Relaxed surfaces of AsClBa2 (R-3m)

Miller indices refer to the conventional cell with roughly a = 4.6 Å, c = 21.5 Å. A slab's termination, or an adsorbate's site, needn't be the most stable one. Unless it was free, the lattice is the bulk crystal's, which may come from another functional.

A (0001) slab (4 As, 8 Ba and 4 Cl atoms), relaxed in r2SCAN+rVV10:
16
Lattice="4.6714 0 0 0 8.0912 0 0 0 30.4932" pbc="T T F"
Cl 0 0.083 7.998
Ba 2.336 6.879 9.658
Ba 0 2.578 9.828
As 0 5.389 11.414
As 2.336 1.352 11.573
Ba 2.336 4.103 13.192
Ba 0 8.037 13.261
Cl 0 2.715 15.237
Cl 2.336 6.724 15.257
Ba 2.336 1.402 17.233
Ba 0 5.336 17.301
As 0 8.088 18.92
As 2.336 4.051 19.079
Ba 2.336 6.861 20.665
Ba 0 2.56 20.836
Cl 2.336 1.265 22.495

A (10-14) slab (5 As, 10 Ba and 5 Cl atoms), relaxed in r2SCAN+rVV10:
20
Lattice="4.6714 0 0 0 9.1142 0 0 0 29.0003" pbc="T T F"
Cl 2.336 2.184 7.948
Ba 0 4.564 7.867
As 2.336 6.633 7.942
Ba 0 8.844 7.985
Cl 0 4.507 11.135
Ba 2.336 6.886 11.124
As 0 9.077 11.192
Ba 2.336 2.152 11.268
Ba 0 0.207 14.407
As 2.336 2.394 14.5
Cl 2.336 6.951 14.5
Ba 0 4.582 14.593
Ba 2.336 2.637 17.733
As 0 4.826 17.809
Cl 0 0.281 17.866
Ba 2.336 7.017 17.876
Ba 0 5.059 21.015
Ba 0 0.225 21.133
Cl 2.336 2.605 21.052
As 2.336 7.27 21.059

A (10-17) slab (12 As, 24 Ba and 12 Cl atoms), relaxed in r2SCAN+rVV10:
48
Lattice="9.3429 0 0 -2.3357 11.9616 0 0 0 30.7083" pbc="T T F"
Cl -0.003 6.614 7.922
Ba 7.131 4.448 8.524
Ba 2.214 4.451 8.52
As 4.666 2.381 9.033
As 0.007 2.297 9.161
Ba 2.366 0.321 9.604
Ba 6.979 0.343 9.614
Cl 2.37 10.092 10.397
Cl 6.97 10.082 10.363
Ba -0.003 7.737 10.904
Ba 4.674 7.792 11.119
As 2.346 5.609 11.52
As 6.997 5.604 11.524
Ba 4.669 3.48 12.039
Ba 0.003 3.483 12.131
Cl 2.352 1.181 12.778
Cl 6.992 1.185 12.783
Ba 2.332 10.911 13.604
Ba 7.012 10.904 13.554
As -0.002 8.767 14.049
As 4.674 8.762 14.119
Ba 2.315 6.643 14.573
Ba 7.029 6.642 14.578
Cl 4.668 4.381 15.341
Cl 0.003 4.388 15.367
Ba 2.357 2.126 16.135
Ba 6.986 2.127 16.131
As 9.34 0.007 16.589
As 4.673 0.002 16.66
Ba 0.004 9.82 17.104
Ba 4.666 9.827 17.154
Cl 2.32 7.588 17.93
Cl 7.023 7.584 17.926
Ba 4.668 5.286 18.577
Ba 0.003 5.289 18.67
As 2.326 3.16 19.188
As 7.017 3.165 19.185
Ba -0.002 0.977 19.589
Ba 4.674 1.032 19.804
Cl -0.035 10.639 20.311
Cl 4.709 10.648 20.346
Ba 2.306 8.448 21.104
Ba 7.036 8.426 21.094
As 4.664 6.472 21.547
As 0.006 6.388 21.676
Ba 2.457 4.318 22.188
Ba 6.883 4.321 22.184
Cl 4.674 2.155 22.786

A (1 0 -1 10) slab (7 As, 14 Ba and 7 Cl atoms), relaxed in r2SCAN+rVV10:
28
Lattice="4.6714 0 0 0 15.3566 0 0 0 29.1157" pbc="T T F"
Ba 0 7.643 7.857
As 2.336 5.744 8.707
Cl 0 13.544 8.843
Ba 0 3.825 9.625
Ba 2.336 11.649 9.71
As 0 9.408 10.459
Cl 2.336 1.873 10.708
Ba 2.336 7.458 11.477
Ba 0 14.987 11.661
Cl 0 5.288 12.533
As 2.336 12.934 12.607
Ba 0 10.943 13.38
Ba 2.336 3.156 13.726
As 0 1.146 14.558
Cl 2.336 8.825 14.558
Ba 2.336 14.493 15.39
Ba 0 6.706 15.736
As 2.336 4.715 16.509
Cl 0 12.361 16.583
Ba 0 2.662 17.455
Ba 2.336 10.191 17.639
Cl 2.336 0.42 18.408
As 0 8.241 18.656
Ba 2.336 6 19.405
Ba 0 13.824 19.49
Cl 0 4.105 20.273
As 2.336 11.905 20.408
Ba 0 10.006 21.258

A (0001) slab (6 As, 12 Ba and 6 Cl atoms), relaxed in r2SCAN+rVV10 with the first 10 atoms held:
24
Lattice="4.6714 0 0 0 8.0912 0 0 0 37.8398" pbc="T T F"
Cl 0 2.697 15.247
Cl 2.336 6.743 15.247
Ba 2.336 1.349 17.215
Ba 0 5.394 17.215
As 0 0 18.92
As 2.336 4.046 18.92
Ba 0 2.697 20.624
Ba 2.336 6.743 20.624
Cl 2.336 1.349 22.593
Cl 0 5.394 22.593
Cl 0 0.077 7.995
Ba 2.336 6.875 9.656
Ba 0 2.585 9.814
As 0 5.386 11.418
As 2.336 1.358 11.555
Ba 2.336 4.093 13.197
Ba 0 8.052 13.244
Ba 0 0.039 24.596
Ba 2.336 3.999 24.642
As 2.336 6.734 26.285
As 0 2.705 26.422
Ba 0 5.506 28.026
Ba 2.336 1.216 28.184
Cl 0 8.014 29.844

A (10-14) slab (7 As, 14 Ba and 7 Cl atoms), relaxed in r2SCAN+rVV10 with the first 6 atoms held:
28
Lattice="4.6714 0 0 0 9.1142 0 0 0 35.5223" pbc="T T F"
Ba 0 4.566 14.578
Ba 2.336 2.617 17.683
Cl 0 0.232 17.761
As 0 4.789 17.761
Ba 2.336 6.961 17.839
Ba 0 5.011 20.944
Ba 0 4.551 7.833
Cl 2.336 2.17 7.912
As 2.336 6.618 7.907
Ba 0 8.832 7.951
Cl 0 4.496 11.103
Ba 2.336 6.872 11.09
Ba 2.336 2.144 11.229
As 0 9.065 11.156
Ba 0 0.194 14.37
As 2.336 2.386 14.465
Cl 2.336 6.936 14.481
Cl 2.336 2.641 21.041
As 2.336 7.191 21.057
Ba 0 0.269 21.153
Ba 2.336 7.433 24.293
As 0 0.512 24.366
Ba 2.336 2.706 24.433
Cl 0 5.081 24.419
Ba 0 0.745 27.572
As 2.336 2.96 27.615
Cl 2.336 7.407 27.61
Ba 0 5.026 27.689
